Relaxed surfaces of TiRh5 (P4/mmm)

Miller indices refer to the conventional cell with roughly a = 3.8 Å, c = 11.5 Å. A slab's termination, or an adsorbate's site, needn't be the most stable one. Unless it was free, the lattice is the bulk crystal's, which may come from another functional.

A (113) slab (50 Rh and 10 Ti atoms), relaxed in r2SCAN:
60
Lattice="5.3852 0 0 2.6926 14.0457 0 0 0 23.5587" pbc="T T F"
Rh 2.693 1.581 7.425
Rh 2.693 6.249 7.398
Rh 5.385 6.257 7.437
Rh 4.015 8.562 7.438
Rh 6.756 8.562 7.438
Rh 2.693 10.884 7.413
Rh 4.052 13.294 7.406
Rh 6.718 13.294 7.406
Ti 5.385 1.6 7.517
Rh 1.33 3.931 7.454
Rh 4.055 3.931 7.454
Ti 5.385 10.955 7.513
Ti 2.693 9.38 9.546
Ti 5.385 14.026 9.496
Rh 5.385 0.026 9.582
Rh 1.339 2.352 9.572
Rh 4.046 2.352 9.572
Rh 2.693 4.709 9.622
Rh 5.385 4.692 9.563
Rh 4.041 7.046 9.607
Rh 6.729 7.046 9.607
Rh 5.385 9.389 9.564
Rh 4.043 11.717 9.56
Rh 6.727 11.717 9.56
Rh 1.343 0.821 11.78
Rh 4.043 0.821 11.78
Rh 2.693 3.152 11.779
Rh 5.385 3.152 11.779
Rh 1.343 5.482 11.779
Rh 4.043 5.482 11.779
Rh 2.693 7.829 11.8
Ti 5.385 7.854 11.772
Rh 4.039 10.174 11.779
Rh 6.731 10.174 11.779
Ti 2.693 12.495 11.787
Rh 5.385 12.52 11.759
Rh 2.693 1.594 13.937
Rh 5.385 1.611 13.996
Rh 1.339 3.951 13.986
Rh 4.046 3.951 13.986
Rh 5.385 6.277 13.976
Rh 4.035 8.632 13.999
Rh 6.736 8.632 13.999
Rh 2.693 10.96 13.995
Ti 5.385 10.968 14.013
Rh 4.036 13.303 13.952
Rh 6.734 13.303 13.952
Ti 2.693 6.323 14.063
Ti 5.385 4.703 16.041
Ti 2.693 9.394 16.045
Rh 5.385 0.046 16.122
Rh 1.33 2.372 16.105
Rh 4.055 2.372 16.105
Rh 2.693 4.722 16.134
Rh 5.385 9.465 16.146
Rh 4.063 11.787 16.12
Rh 6.707 11.787 16.12
Rh 2.693 0.054 16.16
Rh 1.359 7.055 16.153
Rh 4.026 7.055 16.153

A (313) slab (90 Rh and 18 Ti atoms), relaxed in r2SCAN:
108
Lattice="12.0416 0 0 1.2042 12.045 0 0 0 23.9147" pbc="T T F"
Rh 10.153 0.103 7.423
Rh 4.231 0.212 7.46
Rh 2.441 2.245 7.498
Rh 0.661 4.226 7.539
Rh 6.542 4.174 7.465
Rh 4.826 6.242 7.49
Rh 10.873 6.239 7.497
Rh 3.051 8.185 7.503
Rh 9.069 8.257 7.515
Rh 7.243 10.227 7.508
Ti 8.442 2.228 7.628
Ti 1.205 10.143 7.612
Rh 6.63 0.552 8.446
Rh 1.218 6.577 8.429
Rh 0.597 0.497 8.491
Ti 4.818 2.539 8.521
Rh 10.82 2.557 8.493
Rh 9.025 4.549 8.485
Rh 3.03 4.567 8.532
Rh 7.208 6.546 8.529
Rh 5.402 8.566 8.543
Rh 11.443 8.6 8.487
Rh 3.621 10.566 8.516
Ti 9.621 10.564 8.5
Rh 9.612 6.921 9.65
Rh 2.995 0.895 9.652
Rh 9.02 0.899 9.669
Ti 1.211 2.89 9.66
Rh 7.214 2.91 9.675
Rh 5.437 4.893 9.704
Rh 11.413 4.897 9.669
Rh 3.593 6.9 9.682
Rh 1.805 8.928 9.658
Rh 7.801 8.912 9.679
Rh 12.039 10.935 9.673
Ti 6.035 10.997 9.651
Ti 9.642 3.261 10.747
Ti 2.42 11.34 10.743
Rh 5.417 1.271 10.816
Rh 11.447 1.27 10.814
Rh 3.616 3.279 10.833
Rh 1.806 5.278 10.843
Rh 6.016 7.291 10.827
Rh 12.051 7.279 10.822
Rh 4.23 9.3 10.834
Rh 10.248 9.307 10.826
Rh 8.427 11.306 10.81
Rh 7.825 5.279 10.854
Rh 4.211 5.66 11.948
Rh 1.806 1.625 11.957
Rh 7.827 1.625 11.957
Ti 6.018 3.626 11.96
Rh 12.035 3.634 11.957
Rh 10.228 5.653 11.955
Rh 2.408 7.648 11.957
Rh 8.429 7.648 11.957
Rh 6.63 9.642 11.96
Rh 12.647 9.635 11.966
Rh 4.823 11.662 11.958
Ti 10.841 11.669 11.955
Rh 4.207 1.98 13.101
Rh 10.237 1.979 13.099
Rh 8.432 3.989 13.104
Rh 6.611 5.988 13.089
Rh 12.628 5.996 13.08
Rh 4.807 8.017 13.092
Rh 10.842 8.004 13.088
Rh 3.011 10.017 13.071
Rh 9.033 10.017 13.061
Rh 1.201 12.017 13.082
Ti 2.396 3.955 13.172
Ti 7.216 12.034 13.167
Rh 8.44 0.34 14.24
Rh 6.634 2.351 14.246
Rh 4.82 4.36 14.241
Rh 9.057 6.383 14.236
Rh 1.224 8.396 14.232
Rh 5.445 10.398 14.246
Rh 11.421 10.402 14.211
Ti 2.402 0.361 14.255
Rh 0.617 2.355 14.262
Ti 10.823 4.299 14.263
Rh 3.011 6.367 14.257
Rh 7.246 8.374 14.265
Rh 4.834 0.693 15.422
Ti 10.836 0.711 15.394
Rh 3.016 2.753 15.424
Rh 1.196 4.729 15.398
Ti 7.237 4.731 15.415
Rh 5.415 6.695 15.427
Rh 11.456 6.73 15.371
Rh 9.651 8.749 15.386
Rh 1.787 10.728 15.383
Rh 7.833 10.746 15.43
Rh 9.024 2.699 15.468
Rh 3.599 8.718 15.485
Ti 7.212 1.022 16.287
Ti 3.611 5.152 16.303
Rh 1.172 1.005 16.416
Rh 9.615 5.068 16.406
Rh 7.79 7.038 16.4
Rh 1.766 7.11 16.412
Rh 5.985 9.057 16.418
Rh 12.032 9.053 16.425
Rh 4.155 11.069 16.375
Rh 10.316 11.121 16.449
Rh 11.423 3.039 16.454
Rh 5.501 3.147 16.492

A (001) slab (10 Rh and 2 Ti atoms), relaxed in r2SCAN with the first 4 atoms held:
12
Lattice="3.8079 0 0 0 3.8079 0 0 0 24.2919" pbc="T T F"
Ti 0 0 11.222
Rh 1.904 1.904 11.168
Rh 1.904 0 13.095
Rh 0 1.904 13.095
Rh 0 0 7.387
Rh 1.904 1.904 7.395
Rh 1.904 0 9.223
Rh 0 1.904 9.223
Rh 1.904 1.904 14.982
Ti 0 0 15.07
Rh 1.904 0 16.837
Rh 0 1.904 16.837

A (114) slab (60 Rh and 12 Ti atoms), relaxed in r2SCAN with the first 28 atoms held:
72
Lattice="5.3852 0 0 0 15.7491 0 0 0 26.1709" pbc="T T F"
Rh 1.346 13.952 10.963
Rh 4.039 13.952 10.963
Rh 0 0.509 11.279
Rh 2.693 0.509 11.279
Rh 1.346 2.815 11.595
Rh 4.039 2.815 11.595
Rh 0 5.136 11.926
Ti 2.693 5.175 11.962
Rh 1.346 7.463 12.261
Rh 4.039 7.463 12.261
Ti 0 9.751 12.56
Rh 2.693 9.79 12.597
Rh 1.346 12.111 12.927
Rh 4.039 12.111 12.927
Rh 0 14.417 13.244
Rh 2.693 14.417 13.244
Rh 1.346 0.974 13.56
Rh 4.039 0.974 13.56
Ti 0 3.334 13.927
Rh 2.693 3.295 13.89
Rh 1.346 5.622 14.226
Rh 4.039 5.622 14.226
Ti 2.693 7.909 14.525
Rh 0 7.948 14.562
Rh 1.346 10.269 14.892
Rh 4.039 10.269 14.892
Rh 0 12.575 15.208
Rh 2.693 12.575 15.208
Rh 0 4.2 7.469
Rh 2.693 4.215 7.476
Rh 1.328 6.472 7.744
Rh 4.057 6.472 7.744
Rh 0 8.781 8.043
Ti 2.693 8.797 8.146
Rh 1.36 11.159 8.375
Rh 4.025 11.159 8.375
Rh 2.693 13.461 8.716
Ti 0 13.456 8.807
Rh 1.322 0.041 9.067
Rh 4.063 0.041 9.067
Rh 2.693 2.315 9.237
Rh 0 2.318 9.27
Rh 1.371 4.637 9.677
Rh 4.014 4.637 9.677
Ti 0 6.982 9.923
Rh 2.693 6.996 9.98
Rh 1.351 9.304 10.286
Rh 4.034 9.304 10.286
Ti 2.693 11.605 10.539
Rh 0 11.634 10.641
Rh 1.339 14.905 15.544
Rh 4.046 14.905 15.544
Rh 0 1.455 15.851
Ti 2.693 1.464 15.94
Rh 1.354 3.774 16.186
Rh 4.031 3.774 16.186
Ti 0 6.067 16.542
Rh 2.693 6.117 16.496
Rh 1.366 8.453 16.825
Rh 4.019 8.453 16.825
Rh 0 10.733 17.127
Rh 2.693 10.741 17.157
Rh 1.322 13.043 17.424
Rh 4.063 13.043 17.424
Ti 0 15.379 17.688
Rh 2.693 15.363 17.78
Rh 1.364 1.919 18.113
Rh 4.021 1.919 18.113
Ti 2.693 4.319 18.315
Rh 0 4.263 18.426
Rh 1.349 6.503 18.697
Rh 4.036 6.503 18.697

A (112) slab (50 Rh and 10 Ti atoms), relaxed in r2SCAN with the first 24 atoms held:
60
Lattice="5.3852 0 0 0 12.6899 0 0 0 26.4893" pbc="T T F"
Rh 0 4.06 11.007
Rh 2.693 4.06 11.007
Rh 1.346 1.769 11.42
Rh 4.039 1.769 11.42
Ti 0 12.101 11.802
Rh 2.693 12.15 11.825
Rh 1.346 9.833 12.226
Rh 4.039 9.833 12.226
Rh 0 7.517 12.627
Ti 2.693 7.565 12.65
Rh 1.346 5.208 13.032
Rh 4.039 5.208 13.032
Rh 0 2.917 13.445
Rh 2.693 2.917 13.445
Rh 1.346 0.626 13.859
Rh 4.039 0.626 13.859
Ti 2.693 10.958 14.24
Rh 0 11.007 14.263
Rh 1.346 8.691 14.664
Rh 4.039 8.691 14.664
Ti 0 6.423 15.088
Rh 2.693 6.374 15.066
Rh 1.346 4.065 15.47
Rh 4.039 4.065 15.47
Rh 1.374 12.069 7.444
Rh 4.011 12.069 7.444
Rh 0 9.779 7.827
Ti 2.693 9.921 7.896
Rh 1.318 7.51 8.231
Rh 4.067 7.51 8.231
Rh 0 5.221 8.572
Rh 2.693 5.221 8.631
Rh 1.364 2.944 9.039
Rh 4.021 2.944 9.039
Ti 2.693 0.578 9.343
Rh 0 0.631 9.4
Rh 1.348 10.995 9.808
Rh 4.038 10.995 9.808
Ti 0 8.663 10.166
Rh 2.693 8.682 10.183
Rh 1.352 6.375 10.615
Rh 4.033 6.375 10.615
Rh 0 1.753 15.856
Rh 2.693 1.786 15.906
Rh 1.357 12.15 16.258
Rh 4.028 12.15 16.258
Ti 0 9.844 16.744
Rh 2.693 9.839 16.701
Rh 1.346 7.486 17.166
Rh 4.039 7.486 17.166
Ti 2.693 5.235 17.397
Rh 0 5.216 17.454
Rh 1.361 2.896 17.841
Rh 4.025 2.896 17.841
Rh 0 0.643 18.302
Rh 2.693 0.596 18.265
Rh 1.324 11.039 18.662
Rh 4.061 11.039 18.662
Ti 2.693 8.78 18.899
Rh 0 8.782 19.03

A (214) slab (70 Rh and 14 Ti atoms), relaxed in r2SCAN with the first 32 atoms held:
84
Lattice="8.5147 0 0 3.4059 13.3579 0 0 0 24.7312" pbc="T T F"
Ti 1.703 0.125 10.503
Rh 7.663 6.782 10.516
Rh 9.366 4.697 10.762
Rh 6.812 11.352 10.776
Rh 2.554 2.605 11.012
Rh 8.515 9.284 11.012
Rh 10.218 7.217 11.248
Rh 4.257 0.513 11.263
Ti 3.406 5.085 11.522
Rh 9.366 11.786 11.509
Rh 5.109 3.039 11.745
Rh 2.554 9.718 11.745
Ti 6.812 0.994 11.968
Rh 4.257 7.651 11.98
Rh 5.96 5.566 12.227
Rh 3.406 12.22 12.241
Rh 7.663 3.474 12.477
Rh 5.109 10.153 12.477
Rh 0.851 1.382 12.727
Rh 6.812 8.085 12.713
Ti 8.515 5.954 12.987
Rh 5.96 12.654 12.974
Rh 1.703 3.908 13.21
Rh 7.663 10.587 13.21
Ti 3.406 1.862 13.432
Rh 9.366 8.519 13.445
Rh 2.554 6.434 13.692
Rh 8.515 13.088 13.706
Rh 4.257 4.342 13.942
Rh 10.218 11.021 13.942
Rh 5.96 2.25 14.192
Rh 3.406 8.953 14.178
Rh 6.803 0.334 7.464
Rh 4.333 7.107 7.493
Rh 6.017 5.08 7.75
Rh 7.683 2.958 7.934
Ti 3.348 11.658 7.858
Rh 5.124 9.602 7.955
Rh 6.823 7.545 8.108
Rh 0.854 0.813 8.155
Rh 8.508 5.452 8.389
Rh 5.956 12.13 8.391
Rh 7.643 10.043 8.644
Ti 1.661 3.374 8.704
Rh 3.371 1.275 8.85
Rh 9.337 7.983 8.853
Rh 2.557 5.922 9.075
Ti 8.527 12.609 9.063
Rh 4.21 3.846 9.321
Rh 10.159 10.504 9.252
Rh 3.358 8.445 9.455
Rh 5.941 1.74 9.556
Rh 5.09 6.322 9.814
Rh 11.05 13.004 9.83
Ti 6.823 4.251 10.02
Rh 4.231 10.938 10.043
Rh 8.523 2.174 10.297
Rh 5.94 8.844 10.321
Rh 7.654 0.193 14.389
Ti 5.101 6.832 14.477
Rh 4.265 11.474 14.639
Rh 6.821 4.792 14.673
Rh 5.99 9.373 14.913
Ti 8.49 2.704 14.961
Rh 1.734 0.565 15.193
Rh 7.727 7.29 15.218
Rh 9.379 5.213 15.416
Rh 6.839 11.891 15.501
Rh 2.586 3.077 15.62
Rh 8.565 9.803 15.707
Rh 4.249 1.01 15.821
Ti 10.224 7.716 15.777
Rh 3.439 5.682 16.099
Rh 9.381 12.326 16.087
Ti 5.129 3.548 16.236
Rh 11.075 10.27 16.304
Rh 6.801 1.496 16.561
Rh 4.254 8.185 16.563
Rh 5.961 6.098 16.808
Rh 3.401 12.76 16.813
Rh 7.533 3.962 17.019
Rh 5.088 10.691 16.992
Ti 6.77 8.682 17.059
Rh 0.775 1.892 17.176

A (215) slab (80 Rh and 16 Ti atoms), relaxed in r2SCAN with the first 36 atoms held:
96
Lattice="8.5147 0 0 0 14.3015 0 0 0 25.408" pbc="T T F"
Rh 2.554 7.125 10.754
Rh 2.554 14.253 10.771
Ti 3.406 2.55 10.964
Rh 3.406 9.681 10.979
Rh 4.257 5.069 11.217
Rh 4.257 12.22 11.217
Rh 5.109 0.458 11.455
Ti 5.109 7.589 11.47
Rh 5.96 3.014 11.68
Rh 5.96 10.188 11.663
Rh 6.812 5.576 11.901
Rh 6.812 12.727 11.901
Rh 7.663 0.965 12.139
Rh 7.663 8.139 12.122
Ti 0 3.564 12.332
Rh 0 10.695 12.347
Rh 0.851 6.083 12.585
Rh 0.851 13.234 12.585
Rh 1.703 1.472 12.823
Ti 1.703 8.602 12.838
Rh 2.554 4.028 13.048
Rh 2.554 11.202 13.031
Rh 3.406 6.59 13.269
Rh 3.406 13.741 13.269
Rh 4.257 1.979 13.507
Rh 4.257 9.153 13.49
Ti 5.109 4.578 13.701
Rh 5.109 11.708 13.716
Rh 5.96 7.097 13.953
Rh 5.96 14.248 13.953
Rh 6.812 2.486 14.191
Ti 6.812 9.616 14.206
Rh 7.663 5.042 14.417
Rh 7.663 12.215 14.4
Rh 0 0.453 14.637
Rh 0 7.604 14.637
Rh 6.881 11.712 7.516
Ti 6.867 4.621 7.63
Rh 7.71 7.174 7.712
Rh 7.713 14.257 7.7
Rh 8.433 2.459 7.852
Rh 0.001 9.709 7.865
Rh 0.83 5.128 8.072
Rh 0.881 12.24 8.115
Rh 1.688 7.655 8.313
Ti 1.676 0.449 8.402
Rh 2.529 3.021 8.516
Rh 2.54 10.194 8.546
Ti 3.408 5.566 8.835
Rh 3.365 12.737 8.769
Rh 4.229 1.009 8.982
Rh 4.266 8.173 9.001
Rh 5.073 3.532 9.08
Rh 5.087 10.687 9.089
Rh 5.918 6.13 9.325
Rh 5.925 13.255 9.407
Ti 6.793 1.516 9.574
Rh 6.764 8.684 9.59
Rh 7.634 4.05 9.849
Rh 7.649 11.194 9.893
Ti 0.022 6.6 10.032
Rh 8.508 13.774 10.111
Rh 0.845 2.003 10.316
Rh 0.856 9.151 10.346
Rh 1.709 4.565 10.529
Rh 1.711 11.72 10.532
Rh 0.838 3.013 14.825
Rh 0.843 10.169 14.851
Ti 1.685 5.556 15.126
Rh 1.711 12.692 15.088
Rh 2.569 0.961 15.276
Rh 2.569 8.106 15.309
Rh 3.438 3.536 15.523
Ti 3.406 10.645 15.615
Rh 4.298 13.212 15.769
Rh 4.306 6.054 15.859
Rh 5.146 1.435 16.089
Rh 5.149 8.604 16.053
Rh 5.955 3.991 16.225
Rh 5.992 11.149 16.201
Ti 6.807 6.58 16.334
Rh 6.87 13.741 16.39
Rh 7.695 1.982 16.642
Rh 7.678 9.153 16.658
Ti 0.039 11.677 16.794
Rh 0.032 4.506 16.861
Rh 0.876 7.028 17.092
Rh 0.836 14.231 17.055
Rh 1.694 2.446 17.328
Rh 1.728 9.647 17.32
Rh 2.534 4.985 17.487
Rh 2.528 12.177 17.516
Ti 3.37 7.659 17.582
Rh 3.329 0.453 17.668
Rh 4.18 2.964 17.915
Rh 4.241 10.163 17.947

A (115) slab (60 Rh and 12 Ti atoms), relaxed in r2SCAN:
72
Lattice="5.3852 0 0 2.6926 17.6998 0 0 0 25.7956" pbc="T T F"
Rh 1.343 4.021 7.494
Rh 4.042 4.021 7.494
Rh 2.693 6.218 8.016
Ti 5.385 6.147 8.126
Rh 1.328 8.511 8.6
Rh 4.057 8.511 8.6
Rh 2.693 17.351 8.626
Rh 5.385 17.358 8.637
Rh 1.332 1.867 9.108
Rh 4.053 1.867 9.108
Rh 5.385 10.755 9.184
Ti 2.693 10.718 9.26
Ti 2.693 4.216 9.683
Rh 5.385 4.156 9.728
Rh 4.026 13.027 9.761
Rh 6.745 13.027 9.761
Rh 2.693 15.291 10.222
Rh 5.385 15.278 10.186
Rh 1.34 6.45 10.299
Rh 4.046 6.45 10.299
Ti 5.385 8.728 10.834
Rh 2.693 8.717 10.896
Rh 4.054 17.537 10.87
Rh 6.716 17.537 10.87
Rh 2.693 2.136 11.428
Ti 5.385 2.099 11.426
Rh 4.03 10.988 11.466
Rh 6.741 10.988 11.466
Rh 1.351 4.393 12.037
Rh 4.034 4.393 12.037
Rh 2.693 13.278 11.969
Rh 5.385 13.251 12.052
Ti 2.693 6.615 12.642
Rh 5.385 6.653 12.61
Rh 4.035 15.508 12.589
Rh 6.735 15.508 12.589
Ti 2.693 0.112 13.153
Rh 5.385 0.074 13.185
Rh 4.043 8.919 13.207
Rh 6.728 8.919 13.207
Rh 2.693 11.175 13.743
Rh 1.351 2.334 13.758
Rh 4.034 2.334 13.758
Rh 5.385 11.149 13.827
Rh 4.048 13.438 14.329
Rh 6.722 13.438 14.329
Rh 2.693 4.591 14.367
Ti 5.385 4.628 14.37
Rh 1.362 6.89 14.926
Rh 4.023 6.89 14.926
Rh 5.385 15.71 14.9
Ti 2.693 15.699 14.962
Rh 1.34 0.277 15.497
Rh 4.046 0.277 15.497
Rh 2.693 9.149 15.61
Rh 5.385 9.136 15.574
Rh 4.052 11.4 16.034
Rh 6.718 11.4 16.034
Ti 2.693 2.511 16.112
Rh 5.385 2.571 16.068
Ti 5.385 13.709 16.535
Rh 2.693 13.671 16.611
Rh 1.332 4.86 16.688
Rh 4.053 4.86 16.688
Rh 2.693 7.069 17.159
Rh 5.385 7.076 17.169
Rh 4.021 15.916 17.196
Rh 6.749 15.916 17.196
Ti 5.385 0.58 17.67
Rh 2.693 0.509 17.78
Rh 1.343 2.706 18.302
Rh 4.042 2.706 18.302

A (103) slab (40 Rh and 8 Ti atoms), relaxed in r2SCAN with the first 24 atoms held:
48
Lattice="3.8079 0 0 0 16.2029 0 0 0 24.1923" pbc="T T F"
Rh 0 1.386 10.091
Rh 0 4.074 10.08
Rh 0 6.763 10.068
Ti 0 9.505 10.109
Rh 0 12.176 10.08
Ti 0 14.847 10.05
Rh 1.904 0.043 11.441
Rh 1.904 2.732 11.43
Rh 1.904 5.421 11.418
Rh 1.904 8.124 11.421
Rh 1.904 10.833 11.43
Rh 1.904 13.543 11.438
Rh 0 1.39 12.78
Rh 0 4.079 12.769
Ti 0 6.82 12.809
Rh 0 9.491 12.78
Ti 0 12.162 12.751
Rh 0 14.904 12.792
Rh 1.904 0.047 14.13
Rh 1.904 2.736 14.119
Rh 1.904 5.44 14.122
Rh 1.904 8.149 14.13
Rh 1.904 10.858 14.139
Rh 1.904 13.561 14.142
Rh 0 4.069 7.504
Rh 0 6.741 7.48
Rh 0 9.421 7.533
Rh 0 14.878 7.467
Ti 0 1.372 7.617
Ti 0 12.148 7.612
Rh 1.904 13.515 8.648
Rh 1.904 0.032 8.67
Rh 1.904 2.724 8.665
Rh 1.904 5.42 8.69
Rh 1.904 8.124 8.707
Rh 1.904 10.812 8.673
Rh 0 1.401 15.488
Ti 0 4.116 15.508
Rh 0 6.799 15.477
Ti 0 9.514 15.487
Rh 0 12.237 15.468
Rh 0 14.92 15.592
Rh 1.904 0.065 16.703
Rh 1.904 2.783 16.718
Rh 1.904 5.401 16.731
Rh 1.904 8.218 16.727
Rh 1.904 10.833 16.731
Rh 1.904 13.562 16.715

A (111) slab (40 Rh and 8 Ti atoms), relaxed in r2SCAN with the first 16 atoms held:
48
Lattice="5.3852 0 0 2.6926 11.8018 0 0 0 24.3152" pbc="T T F"
Rh 4.039 5.907 10.844
Rh 6.731 5.907 10.844
Ti 5.385 11.783 10.839
Rh 5.385 0.033 10.851
Rh 2.693 3.751 11.722
Rh 5.385 3.751 11.722
Rh 4.039 9.652 11.722
Rh 6.731 9.652 11.722
Rh 1.346 1.595 12.6
Rh 4.039 1.595 12.6
Ti 2.693 7.52 12.605
Rh 5.385 7.468 12.593
Rh 1.346 5.292 13.466
Rh 4.039 5.292 13.466
Ti 2.693 11.169 13.46
Rh 5.385 11.221 13.473
Rh 1.32 2.754 7.474
Rh 4.064 2.753 7.474
Rh 5.384 8.677 7.455
Ti 2.691 8.707 7.585
Rh 2.692 0.655 8.31
Ti 5.384 0.722 8.331
Rh 4.057 6.543 8.252
Rh 6.712 6.542 8.252
Rh 5.384 4.373 8.994
Rh 4.038 10.303 9.037
Rh 6.731 10.303 9.037
Rh 2.692 4.419 9.07
Ti 5.385 8.095 9.9
Rh 1.342 2.19 10.01
Rh 4.043 2.19 10.011
Rh 2.692 8.097 9.956
Rh 2.693 3.105 14.324
Rh 5.385 3.143 14.342
Rh 4.044 9.033 14.319
Rh 6.727 9.033 14.32
Rh 2.693 6.844 15.208
Ti 5.385 6.9 15.237
Rh 1.34 0.916 15.281
Rh 4.046 0.915 15.28
Rh 1.326 4.664 16.02
Rh 4.06 4.665 16.019
Ti 5.385 10.541 15.967
Rh 2.693 10.592 16.007
Rh 2.693 2.556 16.825
Rh 5.385 2.564 16.859
Rh 4.07 8.447 16.852
Rh 6.7 8.448 16.852

A (213) slab (70 Rh and 14 Ti atoms), relaxed in r2SCAN with the first 36 atoms held:
84
Lattice="8.5147 0 0 -1.7029 12.5751 0 0 0 24.838" pbc="T T F"
Rh 0 1.73 10.479
Ti 6.812 3.788 10.496
Rh 5.109 5.936 10.472
Rh 3.406 8.017 10.479
Rh 1.703 10.098 10.486
Ti 0 12.247 10.462
Rh 2.554 2.076 11.257
Rh 0.851 4.182 11.252
Rh -0.851 6.282 11.25
Rh 5.96 8.363 11.257
Rh 4.257 10.444 11.264
Rh 2.554 12.544 11.262
Ti 6.812 0.364 12.018
Rh 5.109 2.421 12.035
Rh 1.703 6.628 12.028
Rh 0 8.709 12.035
Rh 6.812 10.79 12.042
Ti 3.406 4.479 12.052
Rh 0.851 0.66 12.818
Rh 7.663 2.767 12.813
Rh 5.96 4.874 12.808
Rh 4.257 6.974 12.806
Rh 2.554 9.055 12.813
Rh 0.851 11.136 12.82
Ti 3.406 1.055 13.574
Rh 1.703 3.113 13.591
Ti 0 5.171 13.608
Rh 6.812 7.32 13.584
Rh 5.109 9.401 13.591
Rh 3.406 11.482 13.598
Rh 5.96 1.352 14.374
Rh 4.257 3.459 14.369
Rh 2.554 5.566 14.364
Rh 0.851 7.666 14.363
Rh -0.851 9.747 14.369
Rh 5.96 11.828 14.376
Rh 6.73 0.284 7.439
Rh 3.362 4.52 7.477
Rh 1.727 6.664 7.47
Rh 0.026 8.712 7.493
Ti 5.088 2.453 7.618
Ti 6.794 10.723 7.625
Rh 0.842 0.631 8.191
Rh 7.623 2.808 8.216
Rh 5.966 4.885 8.226
Rh 4.254 6.975 8.207
Rh 2.543 9.056 8.226
Rh 0.852 11.157 8.214
Rh 6.799 7.325 8.818
Rh 3.383 1.015 8.851
Ti 1.742 3.141 8.898
Rh -0.028 5.219 8.903
Rh 5.068 9.427 8.865
Ti 3.426 11.545 8.884
Rh 5.941 1.374 9.714
Rh 4.253 3.47 9.715
Rh 2.564 5.543 9.736
Rh 0.837 7.639 9.728
Rh -0.865 9.761 9.704
Rh 5.949 11.846 9.73
Rh 6.823 3.817 15.14
Rh 3.43 7.998 15.119
Rh 0.012 12.208 15.124
Ti -0.016 1.714 15.176
Ti 5.102 5.862 15.19
Rh 1.712 10.092 15.172
Rh 2.582 2.036 15.918
Rh 0.852 4.178 15.931
Rh -0.842 6.261 15.905
Rh 5.976 8.379 15.899
Rh 2.543 12.533 15.921
Rh 4.286 10.452 15.95
Rh 6.825 0.304 16.64
Ti 5.15 2.437 16.561
Rh 3.422 4.515 16.645
Ti 1.723 6.666 16.564
Rh 0.001 8.715 16.625
Rh 6.813 10.791 16.684
Rh 0.805 0.619 17.333
Rh 4.203 6.925 17.344
Rh 7.596 2.697 17.372
Rh 5.931 4.808 17.381
Rh 2.482 8.977 17.354
Rh 0.811 11.113 17.368
